Relaxed surfaces of CoTc3 (Pmmn)

Miller indices refer to the conventional cell with roughly a = 5.3 Å, b = 4.3 Å, c = 4.6 Å. A slab's termination, or an adsorbate's site, needn't be the most stable one. Unless it was free, the lattice is the bulk crystal's, which may come from another functional.

A (010) slab (8 Co and 24 Tc atoms), relaxed in RPBE:
32
Lattice="5.4098 0 0 0 9.34 0 0 0 20.8933" pbc="T T F"
Co 0 1.522 7.3
Tc 2.705 1.568 7.284
Tc 1.312 3.889 7.305
Tc 4.098 3.889 7.305
Co 0 6.192 7.3
Tc 2.705 6.238 7.284
Tc 1.312 8.559 7.305
Tc 4.098 8.559 7.305
Tc 1.372 0.794 9.32
Tc 4.038 0.794 9.32
Tc 0 3.113 9.339
Co 2.705 3.135 9.313
Tc 1.372 5.464 9.32
Tc 4.038 5.464 9.32
Tc 0 7.783 9.339
Co 2.705 7.805 9.313
Co 0 1.535 11.58
Tc 2.705 1.557 11.555
Tc 1.333 3.876 11.573
Tc 4.077 3.876 11.573
Co 0 6.205 11.58
Tc 2.705 6.227 11.555
Tc 1.333 8.546 11.573
Tc 4.077 8.546 11.573
Tc 1.393 0.781 13.589
Tc 4.017 0.781 13.589
Tc 0 3.102 13.61
Co 2.705 3.148 13.594
Tc 1.393 5.451 13.589
Tc 4.017 5.451 13.589
Tc 0 7.772 13.61
Co 2.705 7.818 13.594

A (010) slab with N added as an adsorbate (8 Co, 1 N and 24 Tc atoms), relaxed in RPBE with the first 16 atoms held:
33
Lattice="5.4098 0 0 0 9.34 0 0 0 20.8933" pbc="T T F"
Co 0 1.522 6.05
Tc 2.705 1.568 6.034
Co 0 6.192 6.05
Tc 2.705 6.238 6.034
Tc 1.312 3.889 6.055
Tc 4.098 3.889 6.055
Tc 1.312 8.559 6.055
Tc 4.098 8.559 6.055
Tc 1.372 0.794 8.07
Tc 4.038 0.794 8.07
Tc 0 3.113 8.089
Co 2.705 3.135 8.063
Tc 1.372 5.464 8.07
Tc 4.038 5.464 8.07
Tc 0 7.783 8.089
Co 2.705 7.805 8.063
Co 0.003 1.539 10.323
Tc 2.69 1.552 10.295
Tc 1.343 3.881 10.311
Tc 4.077 3.867 10.319
Co 0.002 6.214 10.328
Tc 2.709 6.233 10.307
Tc 4.078 8.543 10.3
Tc 1.313 8.559 10.306
Tc 1.352 0.841 12.319
Co 2.707 3.15 12.339
Tc 1.42 5.431 12.34
Tc 4.031 5.391 12.335
Tc 4.03 0.861 12.38
Tc 0.023 3.107 12.356
Tc 0.015 7.739 12.406
Co 2.665 7.789 12.412
N 3.996 8.562 13.401

A (010) slab with N added as an adsorbate (8 Co, 1 N and 24 Tc atoms), relaxed in RPBE with the first 16 atoms held:
33
Lattice="5.4098 0 0 0 9.34 0 0 0 20.8933" pbc="T T F"
Co 0 1.522 6.05
Tc 2.705 1.568 6.034
Co 0 6.192 6.05
Tc 2.705 6.238 6.034
Tc 1.312 3.889 6.055
Tc 4.098 3.889 6.055
Tc 1.312 8.559 6.055
Tc 4.098 8.559 6.055
Tc 1.372 0.794 8.07
Tc 4.038 0.794 8.07
Tc 0 3.113 8.089
Co 2.705 3.135 8.063
Tc 1.372 5.464 8.07
Tc 4.038 5.464 8.07
Tc 0 7.783 8.089
Co 2.705 7.805 8.063
Co 0 1.539 10.306
Tc 2.705 1.57 10.281
Tc 1.336 3.874 10.306
Tc 4.074 3.874 10.306
Co 0 6.21 10.336
Tc 2.705 6.23 10.329
Tc 1.348 8.548 10.307
Tc 4.062 8.548 10.307
Tc 1.403 0.805 12.326
Tc 4.007 0.805 12.326
Tc 0 3.039 12.337
Co 2.705 3.15 12.333
Co 2.705 7.867 12.32
Tc 1.424 5.381 12.411
Tc 3.986 5.381 12.411
Tc 0 7.903 12.413
N 0 6.259 13.429
